Relaxed point defects in AlSc3O6 (Ia-3)

Each is one defect in a periodic cell, named by the atoms that it adds and removes. Nearby atoms may have rearranged, and its site needn't be the most stable one. Unless it was free, the lattice is the bulk crystal's, which may come from another functional.

O in place of one Sc atom (Al8O49Sc23, charge +2, atomic moments summing to 2.6 μB), loosely relaxed in r2SCAN:
80
Lattice="0 0 -9.6036 0 9.6036 0 9.6036 0 0" pbc="T T T"
Sc 9.589 7.19 -9.274
Sc 4.782 2.398 -9.196
O 3.081 1.267 -8.478
O 6.362 3.597 -8.482
O 1.545 5.952 -8.517
O 8.056 8.418 -8.525
O 8.459 1.588 -8.428
O 1.098 3.238 -8.421
O 5.906 6.363 -8.449
O 3.664 7.962 -8.284
O 3.613 3.727 -8.052
O 8.415 5.903 -8.058
O 6.072 1.166 -8.005
O 1.173 8.449 -8.028
Al 7.231 7.171 -7.27
O 4.033 8.896 -7.259
Sc 9.213 0.007 -7.199
Al 2.351 2.473 -7.158
Sc 0.326 4.776 -7.21
Sc 5.151 4.791 -7.197
Al 2.236 7.048 -7.214
Al 7.232 2.436 -7.126
O 1.127 1.13 -6.375
O 8.419 3.7 -6.353
O 3.595 5.953 -6.374
O 6.112 8.459 -6.402
O 3.256 8.463 -6.112
O 3.584 1.771 -5.978
O 5.933 3.251 -5.964
O 1.07 6.371 -5.975
O 8.447 8.019 -5.989
O 8.038 1.192 -5.896
O 1.522 3.67 -5.896
O 6.364 5.971 -5.923
Sc 4.88 7.181 -5.185
Sc 9.597 2.415 -5.148
Sc 2.413 0.489 -4.846
Sc 7.2 4.443 -4.772
Sc 2.404 5.175 -4.782
Sc 7.232 9.294 -4.757
Sc 4.819 2.415 -4.454
Sc 0.006 7.22 -4.425
O 1.674 8.451 -3.767
O 3.236 3.646 -3.679
O 8.051 5.994 -3.697
O 5.937 8.056 -3.65
O 6.393 1.195 -3.648
O 1.152 1.596 -3.618
O 8.493 3.238 -3.614
O 3.719 6.406 -3.643
O 3.652 1.121 -3.249
O 5.976 3.69 -3.214
O 1.191 5.948 -3.224
O 8.475 8.515 -3.236
Sc 0.423 0.013 -2.435
Sc 5.177 0.026 -2.392
Al 2.439 2.42 -2.4
Al 7.213 2.412 -2.387
Sc 4.437 4.797 -2.406
Sc 9.252 4.803 -2.406
Al 2.433 7.213 -2.417
Al 7.235 7.205 -2.43
O 8.476 1.109 -1.578
O 1.188 3.677 -1.582
O 5.995 5.922 -1.596
O 3.659 8.515 -1.477
O 3.709 3.221 -1.16
O 8.493 6.368 -1.191
O 1.136 8.046 -1.204
O 6.419 8.42 -1.16
O 1.634 1.177 -1.081
O 5.932 1.566 -1.125
O 8.044 3.621 -1.11
O 3.26 6.003 -1.101
Sc 0.003 2.416 -0.369
Sc 4.898 7.182 -0.428
Sc 7.253 0.333 -0.054
Sc 2.403 4.428 -0.021
Sc 7.211 5.142 -0.02
Sc 2.368 9.224 -0.003

O in place of one Sc atom (Al8O49Sc23, charge -2, atomic moments summing to 0.9 μB), loosely relaxed in r2SCAN:
80
Lattice="0 0 -9.6036 0 9.6036 0 9.6036 0 0" pbc="T T T"
Sc 7.161 0.385 -9.547
Sc 2.469 9.243 -9.484
Sc 9.588 7.214 -9.281
Sc 4.756 2.279 -9.109
O 1.496 5.923 -8.555
O 3.099 1.257 -8.482
O 6.378 3.652 -8.491
O 3.542 7.79 -8.525
O 8.039 8.416 -8.509
O 8.538 1.567 -8.449
O 1.092 3.248 -8.446
O 5.931 6.366 -8.444
O 1.111 8.476 -8.084
O 6.056 1.153 -8.043
O 3.62 3.743 -8.048
O 8.418 5.917 -8.05
Al 2.343 7.095 -7.368
Al 2.363 2.408 -7.236
Al 7.18 2.373 -7.217
Sc 0.333 4.785 -7.222
Sc 5.183 4.791 -7.223
Al 7.234 7.192 -7.249
Sc 9.232 9.601 -7.217
O 1.131 1.13 -6.385
O 8.408 3.674 -6.39
O 3.645 5.968 -6.401
O 6.191 8.391 -6.351
O 5.919 3.218 -5.974
O 1.1 6.334 -6.017
O 8.614 8.047 -5.972
O 2.69 8.335 -5.985
O 8.037 1.182 -5.923
O 3.484 1.921 -5.873
O 1.503 3.672 -5.908
O 6.4 5.919 -5.933
O 3.914 9.046 -5.937
Sc 4.92 7.244 -5.265
Sc 9.592 2.402 -5.186
Sc 2.398 0.477 -4.821
Sc 7.201 4.409 -4.807
Sc 2.433 5.203 -4.833
Sc 7.235 9.22 -4.843
Sc 4.816 2.401 -4.433
Sc 0.049 7.228 -4.428
O 6.4 1.166 -3.688
O 3.231 3.666 -3.682
O 8.058 5.968 -3.717
O 3.722 6.419 -3.676
O 1.125 1.605 -3.632
O 8.491 3.225 -3.632
O 5.957 8.016 -3.638
O 1.62 8.47 -3.648
O 3.652 1.144 -3.212
O 5.984 3.68 -3.226
O 1.202 5.929 -3.245
O 8.468 8.476 -3.222
Al 2.432 2.405 -2.391
Al 7.198 2.378 -2.387
Sc 4.432 4.813 -2.414
Sc 9.241 4.801 -2.419
Al 2.439 7.236 -2.398
Al 7.212 7.212 -2.413
Sc 0.409 9.601 -2.379
Sc 5.201 9.598 -2.406
O 8.433 1.116 -1.584
O 1.179 3.687 -1.595
O 5.979 5.918 -1.587
O 3.663 8.511 -1.569
O 5.895 1.566 -1.163
O 3.707 3.227 -1.171
O 3.225 5.963 -1.159
O 8.488 6.366 -1.205
O 1.147 8.03 -1.168
O 1.582 1.173 -1.129
O 8.038 3.63 -1.128
O 6.4 8.43 -1.124
Sc 0.01 2.383 -0.395
Sc 4.793 7.219 -0.353
Sc 2.418 4.407 -0.029
Sc 7.185 5.163 -0.019

O in place of one Sc atom (Al8O49Sc23, charge -4, atomic moments summing to 0.9 μB), loosely relaxed in r2SCAN:
80
Lattice="0 0 -9.6036 0 9.6036 0 9.6036 0 0" pbc="T T T"
Sc 2.42 4.403 -9.561
Sc 7.195 5.179 -9.594
Sc 7.048 0.368 -9.546
Sc 2.631 9.242 -9.471
Sc 0.023 7.237 -9.223
Sc 4.618 2.077 -9.142
O 1.464 5.923 -8.505
O 3.472 7.623 -8.517
O 8.007 8.445 -8.473
O 2.893 1.273 -8.368
O 8.493 1.568 -8.404
O 1.049 3.276 -8.388
O 6.44 3.628 -8.413
O 5.928 6.372 -8.425
O 3.633 3.675 -8.01
O 8.405 5.944 -8.004
O 1.127 8.486 -7.975
O 6.065 1.288 -7.851
Sc 9.211 0.009 -7.189
Sc 0.336 4.817 -7.191
Sc 5.174 4.785 -7.206
Al 2.368 7.207 -7.177
Al 7.186 7.23 -7.201
Al 2.363 2.415 -7.107
Al 7.245 2.464 -7.097
O 6.056 8.493 -6.388
O 1.104 1.104 -6.296
O 8.424 3.713 -6.304
O 3.628 5.855 -6.345
O 1.105 6.351 -5.962
O 8.516 8.039 -5.954
O 8.042 1.209 -5.851
O 5.922 3.275 -5.905
O 1.509 3.651 -5.871
O 6.379 5.985 -5.918
O 3.111 8.344 -5.888
O 3.535 1.831 -5.812
Sc 4.751 7.312 -5.267
Sc 0.01 2.391 -5.103
Sc 2.471 0.362 -4.886
Sc 7.173 4.469 -4.755
Sc 2.434 5.16 -4.786
Sc 7.16 9.24 -4.791
Sc 4.789 2.394 -4.386
Sc 0.022 7.231 -4.422
O 8.051 5.986 -3.662
O 3.726 6.311 -3.661
O 5.908 8.027 -3.665
O 1.555 8.42 -3.689
O 6.389 1.179 -3.616
O 1.14 1.568 -3.602
O 8.491 3.247 -3.58
O 3.21 3.634 -3.609
O 3.647 1.109 -3.185
O 5.988 3.727 -3.207
O 1.184 5.905 -3.221
O 8.463 8.498 -3.249
Al 2.42 2.369 -2.367
Al 7.24 2.41 -2.356
Sc 9.259 4.802 -2.353
Al 2.418 7.154 -2.406
Al 7.214 7.222 -2.435
Sc 0.436 9.576 -2.357
Sc 4.43 4.802 -2.343
Sc 5.145 0.048 -2.225
O 3.639 8.312 -1.798
O 1.181 3.657 -1.554
O 5.98 5.945 -1.55
O 8.479 1.1 -1.548
O 8.525 6.35 -1.157
O 6.584 8.412 -1.221
O 1.621 1.143 -1.11
O 6.055 1.781 -1.14
O 3.68 3.165 -1.121
O 8.097 3.65 -1.067
O 3.198 5.9 -1.125
O 1.166 8.018 -1.138
Sc 0.029 2.347 -0.341
Sc 4.828 7.362 -0.326
O 4.726 0.033 -0.106

O in place of one Al atom (Al7O49Sc24, charge +1, atomic moments summing to 1.8 μB), loosely relaxed in r2SCAN:
80
Lattice="0 0 -9.6036 0 9.6036 0 9.6036 0 0" pbc="T T T"
Sc 4.795 2.459 -9.263
Sc 9.599 7.234 -9.243
O 3.537 1.005 -8.765
O 0.794 3.579 -8.636
O 1.546 6.054 -8.483
O 8.023 8.459 -8.487
O 8.54 1.567 -8.407
O 6.483 3.635 -8.443
O 3.788 3.997 -8.366
O 5.932 6.401 -8.43
O 3.641 7.926 -8.432
O 6.051 1.144 -7.988
O 8.396 5.976 -8.015
O 1.155 8.556 -7.999
Sc 4.474 9.571 -7.269
Al 7.213 2.419 -7.196
Sc 5.197 4.81 -7.228
Sc 0.254 4.874 -7.243
Al 2.389 7.172 -7.212
Al 7.185 7.207 -7.202
Sc 9.175 9.566 -7.247
O 1.951 2.43 -6.743
O 1.275 1.25 -6.352
O 3.613 5.864 -6.354
O 5.988 8.454 -6.399
O 8.431 3.684 -6.301
O 5.905 3.233 -5.962
O 8.49 8.033 -5.972
O 8.056 1.142 -5.887
O 1.48 3.487 -5.913
O 6.38 5.991 -5.906
O 1.092 6.294 -5.946
O 3.17 8.351 -5.938
O 4.028 1.183 -5.762
Sc 4.794 7.193 -5.191
Sc 9.412 2.347 -5.019
Sc 7.153 4.464 -4.77
Sc 2.434 5.212 -4.759
Sc 7.162 9.208 -4.785
Sc 2.527 0.304 -4.707
Sc 4.843 2.369 -4.4
Sc 9.583 7.189 -4.424
O 3.208 3.604 -3.767
O 1.111 1.516 -3.664
O 8.012 5.981 -3.668
O 1.573 8.404 -3.681
O 6.407 1.163 -3.642
O 8.44 3.238 -3.586
O 3.679 6.365 -3.648
O 5.885 8.028 -3.623
O 5.966 3.695 -3.207
O 1.162 5.914 -3.226
O 8.411 8.48 -3.227
O 3.616 1.12 -3.131
Sc 5.176 0 -2.35
Al 2.383 2.386 -2.396
Al 7.172 2.407 -2.365
Sc 4.412 4.784 -2.403
Sc 9.214 4.824 -2.379
Al 2.383 7.194 -2.396
Al 7.179 7.206 -2.386
Sc 0.352 9.58 -2.389
O 1.149 3.641 -1.693
O 8.41 1.105 -1.586
O 5.953 5.905 -1.573
O 3.62 8.451 -1.599
O 5.93 1.602 -1.163
O 3.65 3.216 -1.247
O 3.186 5.981 -1.168
O 8.474 6.389 -1.159
O 1.097 8.018 -1.185
O 1.548 1.166 -1.104
O 7.993 3.638 -1.132
O 6.363 8.432 -1.09
Sc 9.571 2.414 -0.422
Sc 4.778 7.161 -0.37
Sc 7.199 0.398 -0.003
Sc 2.347 4.485 -0.036
Sc 7.198 5.175 -0.003
Sc 2.418 9.214 -0.016

O in place of one Al atom (Al7O49Sc24, charge -5), loosely relaxed in r2SCAN:
80
Lattice="0 0 -9.6036 0 9.6036 0 9.6036 0 0" pbc="T T T"
Sc 4.769 2.473 -9.29
Sc 9.589 7.254 -9.256
O 3.535 1.015 -8.802
O 0.809 3.594 -8.621
O 7.994 8.432 -8.558
O 8.506 1.571 -8.452
O 6.455 3.663 -8.486
O 1.537 6.077 -8.5
O 5.917 6.373 -8.493
O 3.624 7.935 -8.514
O 3.78 4.025 -8.38
O 1.107 8.595 -8.133
O 5.995 1.199 -8.028
O 8.399 5.971 -8.037
Al 2.361 7.241 -7.272
Al 7.151 7.199 -7.251
Sc 4.38 0.144 -7.153
Al 7.17 2.428 -7.229
Sc 0.302 4.829 -7.165
Sc 5.152 4.847 -7.222
Sc 9.142 9.599 -7.183
O 5.939 8.413 -6.623
O 8.333 3.668 -6.408
O 3.606 5.953 -6.383
O 3.055 8.441 -6.097
O 0.867 0.73 -5.956
O 7.846 1.183 -5.982
O 3.585 1.652 -6.013
O 5.845 3.254 -5.996
O 1.093 6.506 -6.021
O 8.367 8.023 -5.993
O 6.358 5.99 -5.933
O 1.175 3.85 -5.614
Sc 9.564 2.347 -5.154
Sc 4.724 7.396 -5.198
Sc 6.985 9.26 -4.875
Sc 2.506 0.392 -4.807
Sc 7.144 4.43 -4.836
Sc 2.369 5.23 -4.843
O 4.821 9.521 -4.702
Sc 4.787 2.238 -4.506
Sc 9.598 7.301 -4.475
O 3.243 3.689 -3.783
O 8.087 5.964 -3.752
O 3.659 6.442 -3.665
O 1.607 8.465 -3.671
O 6.554 1.217 -3.589
O 1.136 1.636 -3.562
O 8.451 3.235 -3.64
O 6.053 7.789 -3.619
O 5.947 3.69 -3.265
O 1.153 5.99 -3.247
O 8.455 8.521 -3.237
O 3.587 1.268 -3.043
Sc 5.138 9.574 -2.584
Sc 4.402 4.807 -2.479
Sc 9.236 4.799 -2.488
Sc 0.38 0.055 -2.422
Al 7.193 2.425 -2.396
Al 2.387 2.478 -2.419
Al 2.384 7.234 -2.441
Al 7.249 7.19 -2.425
O 1.153 3.701 -1.687
O 3.626 8.477 -1.655
O 8.424 1.121 -1.553
O 5.969 5.876 -1.564
O 3.635 3.3 -1.252
O 5.924 1.637 -1.186
O 8.011 3.655 -1.173
O 3.182 6.011 -1.194
O 8.493 6.381 -1.212
O 1.096 8.039 -1.214
O 6.354 8.451 -1.165
O 1.516 1.2 -1.055
Sc 9.587 2.437 -0.386
Sc 4.78 7.205 -0.417
Sc 7.147 0.412 -0.022
Sc 2.341 4.508 -0.025
Sc 7.213 5.175 -0.009
Sc 2.431 9.238 -0.043

O in place of one Al atom (Al7O49Sc24, charge -2, atomic moments summing to 0.9 μB), loosely relaxed in r2SCAN:
80
Lattice="0 0 -9.6036 0 9.6036 0 9.6036 0 0" pbc="T T T"
Sc 4.809 2.465 -9.295
Sc 0.021 7.225 -9.237
O 3.551 1.031 -8.789
O 0.838 3.576 -8.61
O 8.542 1.563 -8.479
O 6.486 3.653 -8.485
O 1.585 6.066 -8.475
O 5.954 6.404 -8.458
O 8.012 8.437 -8.522
O 3.807 3.989 -8.38
O 3.664 7.95 -8.442
O 6.042 1.16 -8.058
O 1.159 8.566 -8.056
O 8.427 5.955 -8.031
Sc 4.472 0.014 -7.279
Sc 5.187 4.822 -7.252
Al 7.198 2.422 -7.238
Sc 0.334 4.829 -7.182
Al 2.403 7.22 -7.22
Al 7.186 7.198 -7.22
Sc 9.161 9.577 -7.245
O 8.361 3.682 -6.391
O 3.631 5.884 -6.362
O 5.962 8.467 -6.434
O 1.21 1.138 -6.344
O 7.894 1.2 -6.009
O 5.871 3.28 -5.988
O 1.149 6.489 -5.987
O 8.39 7.957 -6.003
O 3.209 8.39 -5.954
O 6.365 5.99 -5.926
O 4.041 1.236 -5.784
O 1.179 3.84 -5.569
O 0.561 0.121 -5.461
Sc 4.795 7.21 -5.207
Sc 9.546 2.342 -5.11
Sc 7.183 9.247 -4.856
Sc 2.512 0.353 -4.753
Sc 7.193 4.46 -4.825
Sc 2.383 5.228 -4.794
Sc 0.055 7.315 -4.469
Sc 4.851 2.396 -4.414
O 3.274 3.656 -3.763
O 6.431 1.185 -3.667
O 8.057 6.014 -3.726
O 5.93 8.054 -3.656
O 1.202 1.646 -3.576
O 8.46 3.231 -3.64
O 3.717 6.402 -3.63
O 1.702 8.442 -3.587
O 8.459 8.533 -3.257
O 6.002 3.723 -3.229
O 1.177 5.999 -3.227
O 3.666 1.162 -3.132
Sc 9.251 4.829 -2.46
Sc 0.42 0.045 -2.412
Sc 5.206 0.027 -2.385
Al 2.421 2.445 -2.414
Al 7.222 2.426 -2.413
Sc 4.438 4.825 -2.425
Al 2.431 7.227 -2.386
Al 7.232 7.229 -2.43
O 1.185 3.705 -1.689
O 8.45 1.142 -1.616
O 5.993 5.938 -1.592
O 3.671 8.488 -1.578
O 3.678 3.254 -1.266
O 5.967 1.624 -1.2
O 8.029 3.668 -1.173
O 3.222 6.008 -1.155
O 8.513 6.397 -1.198
O 1.116 8.05 -1.172
O 1.568 1.202 -1.079
O 6.405 8.449 -1.135
Sc 0.007 2.462 -0.409
Sc 4.807 7.195 -0.382
Sc 7.228 0.416 -0.029
Sc 2.355 4.491 -0.02
Sc 7.249 5.189 -0.013
Sc 2.432 9.238 -0.014

O in place of one Al atom (Al7O49Sc24, charge -4, atomic moments summing to 0.9 μB), loosely relaxed in r2SCAN:
80
Lattice="0 0 -9.6036 0 9.6036 0 9.6036 0 0" pbc="T T T"
Sc 4.77 2.472 -9.286
Sc 9.584 7.253 -9.261
O 3.522 1.016 -8.789
O 0.813 3.59 -8.623
O 8 8.436 -8.557
O 6.45 3.658 -8.478
O 1.537 6.076 -8.502
O 5.911 6.374 -8.499
O 3.633 7.948 -8.512
O 8.506 1.573 -8.449
O 3.768 3.994 -8.355
O 1.116 8.586 -8.133
O 5.994 1.182 -8.032
O 8.396 5.966 -8.044
Sc 4.406 0.02 -7.253
Al 2.346 7.23 -7.273
Al 7.163 7.193 -7.259
Sc 9.166 0 -7.193
Al 7.17 2.422 -7.227
Sc 0.303 4.823 -7.169
Sc 5.151 4.842 -7.23
O 5.952 8.399 -6.621
O 8.33 3.674 -6.403
O 3.6 5.94 -6.388
O 3.056 8.416 -6.095
O 0.921 0.774 -5.993
O 7.871 1.185 -5.979
O 3.737 1.497 -5.951
O 5.833 3.259 -5.977
O 1.081 6.495 -6.018
O 8.38 8.033 -5.996
O 6.351 5.991 -5.934
O 1.207 3.829 -5.639
Sc 9.572 2.36 -5.154
Sc 4.71 7.36 -5.223
Sc 7.017 9.272 -4.89
Sc 2.464 0.341 -4.774
Sc 7.158 4.44 -4.838
Sc 2.357 5.232 -4.845
O 4.777 9.567 -4.751
Sc 9.582 7.289 -4.475
Sc 4.838 2.319 -4.406
O 3.263 3.688 -3.793
O 8.057 5.984 -3.741
O 3.654 6.444 -3.668
O 1.587 8.454 -3.671
O 6.538 1.233 -3.592
O 1.134 1.622 -3.566
O 8.456 3.245 -3.637
O 6.004 7.877 -3.643
O 8.433 8.533 -3.254
O 5.959 3.708 -3.241
O 1.145 5.985 -3.248
O 3.59 1.273 -3.039
Sc 5.137 0.008 -2.533
Sc 4.393 4.826 -2.466
Sc 9.229 4.809 -2.478
Sc 0.362 0.056 -2.413
Al 7.208 2.429 -2.387
Al 2.378 2.473 -2.408
Al 2.377 7.231 -2.439
Al 7.223 7.212 -2.435
O 1.152 3.703 -1.688
O 3.621 8.485 -1.656
O 8.419 1.129 -1.558
O 5.964 5.903 -1.59
O 3.636 3.303 -1.251
O 5.918 1.628 -1.188
O 8.007 3.661 -1.167
O 3.178 6.017 -1.19
O 8.476 6.392 -1.213
O 1.088 8.04 -1.22
O 6.348 8.46 -1.166
O 1.511 1.203 -1.056
Sc 9.585 2.444 -0.384
Sc 4.778 7.203 -0.428
Sc 2.412 9.242 -0.054
Sc 7.161 0.413 -0.016
Sc 2.345 4.503 -0.018
Sc 7.202 5.18 -0.013

Sc in place of one O atom (Al8O47Sc25, charge +1), loosely relaxed in r2SCAN:
80
Lattice="0 0 -9.6036 0 9.6036 0 9.6036 0 0" pbc="T T T"
Sc 2.383 4.446 -9.594
Sc 4.776 2.345 -9.491
Sc 9.6 7.19 -9.25
O 8.573 1.498 -8.474
O 1.512 5.94 -8.476
O 5.954 6.451 -8.463
O 3.583 7.83 -8.484
O 8.046 8.413 -8.478
O 1.036 3.245 -8.436
O 6.336 3.544 -8.3
O 3.284 1.196 -8.222
O 6.014 1.084 -7.979
O 3.618 3.709 -8.027
O 8.402 5.901 -8.032
O 1.174 8.476 -8.034
Al 7.474 2.349 -7.343
Sc 5.134 5.027 -7.258
Sc 4.492 9.227 -7.347
Al 2.1 2.421 -7.232
Sc 0.297 4.829 -7.175
Al 2.33 7.157 -7.2
Al 7.246 7.193 -7.195
Sc 9.259 9.532 -7.184
Sc 4.743 2.275 -6.916
O 8.331 3.657 -6.354
O 3.582 5.938 -6.368
O 6.012 8.406 -6.382
O 1.177 1.097 -6.329
O 8.02 1.172 -5.957
O 1.082 6.355 -5.969
O 8.5 8.029 -5.965
O 3.209 8.403 -5.965
O 1.458 3.622 -5.893
O 6.398 5.998 -5.934
O 5.464 3.576 -5.657
Sc 9.559 2.377 -5.102
Sc 4.789 7.193 -5.125
Sc 2.463 0.35 -4.804
Sc 2.391 5.137 -4.795
Sc 7.163 9.246 -4.808
Sc 7.123 4.45 -4.747
Sc 9.599 7.202 -4.418
Sc 4.794 2.393 -4.075
O 8.01 5.969 -3.682
O 1.595 8.415 -3.701
O 6.436 1.168 -3.627
O 1.109 1.554 -3.613
O 8.476 3.238 -3.603
O 3.152 3.617 -3.631
O 3.675 6.347 -3.632
O 5.913 8.019 -3.63
O 1.158 5.907 -3.227
O 8.437 8.484 -3.235
O 3.584 1.076 -3.136
O 6.016 3.695 -3.065
Al 2.332 2.392 -2.392
Al 7.264 2.387 -2.375
Sc 4.4 4.826 -2.377
Sc 9.222 4.809 -2.386
Al 2.384 7.182 -2.409
Al 7.213 7.194 -2.412
Sc 0.389 9.572 -2.405
Sc 5.181 9.557 -2.364
O 8.466 1.092 -1.579
O 1.143 3.681 -1.57
O 5.966 5.918 -1.582
O 3.618 8.428 -1.621
O 6.009 1.585 -1.209
O 3.606 3.194 -1.211
O 8.469 6.356 -1.163
O 1.128 8.019 -1.168
O 6.426 8.4 -1.151
O 1.596 1.161 -1.073
O 8.038 3.613 -1.059
O 3.19 5.953 -1.124
Sc 0.01 2.377 -0.418
Sc 4.8 7.199 -0.427
Sc 7.206 0.306 -0.017
Sc 7.182 5.145 -0.005
Sc 2.433 9.227 -0.011

Sc in place of one O atom (Al8O47Sc25, charge +3), loosely relaxed in r2SCAN:
80
Lattice="0 0 -9.6036 0 9.6036 0 9.6036 0 0" pbc="T T T"
Sc 4.857 2.444 -9.501
Sc 9.592 7.194 -9.241
O 8.547 1.517 -8.467
O 0.985 3.29 -8.488
O 1.524 5.949 -8.479
O 5.926 6.422 -8.45
O 3.605 7.881 -8.482
O 8.037 8.423 -8.473
O 6.297 3.58 -8.395
O 3.279 1.178 -8.265
O 8.391 5.916 -8.026
O 1.17 8.47 -8.028
O 5.98 1.112 -7.946
O 3.562 3.639 -7.928
Al 2.007 2.435 -7.325
Al 7.45 2.359 -7.297
Sc 4.466 9.209 -7.288
Sc 0.291 4.852 -7.173
Sc 5.165 5.02 -7.221
Al 2.329 7.151 -7.195
Al 7.246 7.198 -7.185
Sc 9.253 9.536 -7.179
Sc 4.657 2.246 -6.946
O 1.205 1.11 -6.364
O 8.35 3.667 -6.367
O 3.6 5.924 -6.364
O 6.009 8.406 -6.369
O 1.088 6.356 -5.964
O 8.5 8.023 -5.962
O 8.04 1.168 -5.939
O 1.494 3.608 -5.937
O 6.376 5.971 -5.907
O 3.207 8.392 -5.944
O 5.669 3.372 -5.761
Sc 9.575 2.382 -5.112
Sc 4.791 7.181 -5.108
Sc 2.445 0.348 -4.79
Sc 2.377 5.143 -4.796
Sc 7.199 9.232 -4.795
Sc 7.167 4.44 -4.737
Sc -0.001 7.201 -4.412
Sc 4.827 2.384 -4.081
O 8.017 5.969 -3.677
O 1.601 8.425 -3.688
O 6.435 1.154 -3.616
O 1.118 1.559 -3.622
O 8.489 3.231 -3.607
O 3.192 3.614 -3.65
O 3.661 6.37 -3.624
O 5.927 8.003 -3.62
O 1.161 5.911 -3.223
O 8.439 8.483 -3.222
O 3.601 1.084 -3.142
O 6.01 3.692 -3.081
Al 2.343 2.393 -2.402
Al 7.266 2.381 -2.389
Sc 9.223 4.816 -2.392
Sc 4.403 4.854 -2.408
Al 2.376 7.198 -2.402
Al 7.22 7.192 -2.401
Sc 5.184 9.518 -2.404
Sc 0.389 9.58 -2.41
O 8.443 1.084 -1.575
O 1.159 3.686 -1.581
O 5.963 5.902 -1.563
O 3.625 8.478 -1.556
O 5.944 1.51 -1.175
O 3.656 3.26 -1.173
O 8.473 6.363 -1.161
O 1.114 8.03 -1.163
O 1.601 1.175 -1.076
O 8.01 3.607 -1.08
O 3.197 5.965 -1.12
O 6.384 8.405 -1.11
Sc 9.588 2.387 -0.438
Sc 4.792 7.174 -0.423
Sc 7.255 0.305 -0.028
Sc 2.336 4.467 -0.028
Sc 7.201 5.17 -0.009
Sc 2.374 9.213 -0.002

Sc in place of one O atom (Al8O47Sc25, charge +5), loosely relaxed in r2SCAN:
80
Lattice="0 0 -9.6036 0 9.6036 0 9.6036 0 0" pbc="T T T"
Sc 7.332 5.267 -9.466
Sc 0.026 7.211 -9.226
O 8.605 1.494 -8.458
O 1.092 3.228 -8.469
O 4.006 3.987 -8.52
O 1.548 5.926 -8.51
O 3.635 7.909 -8.499
O 8.075 8.427 -8.487
O 6.027 6.59 -8.394
O 6.516 3.592 -8.279
O 1.21 8.479 -8.021
O 6.06 1.049 -7.933
O 8.479 5.965 -7.941
O 3.235 1.276 -7.665
Sc 4.791 2.488 -7.503
Sc 4.578 9.222 -7.356
Al 7.54 2.349 -7.284
Sc 5.192 5.176 -7.251
Al 2.337 7.134 -7.267
Al 1.83 2.264 -7.198
Sc 0.352 4.828 -7.187
Sc 9.237 9.511 -7.171
Al 7.292 7.248 -7.149
O 3.599 6.009 -6.407
O 8.384 3.684 -6.299
O 6.051 8.455 -6.315
O 1.079 1.018 -6.2
O 1.551 3.547 -5.953
O 1.103 6.367 -5.999
O 8.041 1.19 -5.917
O 6.401 6 -5.869
O 8.512 8.032 -5.949
O 3.381 8.551 -5.893
O 5.426 3.369 -5.834
Sc 4.821 7.242 -5.086
Sc 9.542 2.388 -5.034
Sc 2.366 5.166 -4.855
Sc 7.129 4.458 -4.755
Sc 7.227 9.261 -4.794
Sc 2.329 0.222 -4.725
Sc 9.579 7.157 -4.44
Sc 4.831 2.448 -4.144
O 6.404 1.165 -3.663
O 3.142 3.606 -3.748
O 3.601 6.425 -3.683
O 1.544 8.377 -3.68
O 1.095 1.543 -3.561
O 8.426 3.233 -3.575
O 7.953 5.979 -3.641
O 5.969 7.995 -3.583
O 3.623 1.029 -3.367
O 1.109 5.866 -3.269
O 8.486 8.53 -3.254
O 5.929 3.678 -3.048
Sc 4.232 4.897 -2.521
Al 7.297 2.288 -2.432
Al 2.329 2.4 -2.424
Sc 9.171 4.807 -2.378
Al 2.325 7.188 -2.418
Al 7.358 7.356 -2.447
Sc 5.154 9.528 -2.39
Sc 0.382 9.594 -2.365
O 8.445 1.072 -1.565
O 1.095 3.666 -1.602
O 3.618 8.465 -1.573
O 3.626 3.193 -1.348
O 5.948 1.492 -1.195
O 3.075 5.993 -1.213
O 8.406 6.405 -1.166
O 1.107 8.041 -1.157
O 5.645 5.333 -1.057
O 6.372 8.301 -1.125
O 1.633 1.171 -1.042
O 7.887 3.59 -1.039
Sc 5.447 3.296 -0.567
Sc 9.591 2.386 -0.426
Sc 4.761 7.088 -0.412
Sc 2.381 4.426 -0.094
Sc 2.384 9.189 -0.05
Sc 7.216 0.296 0
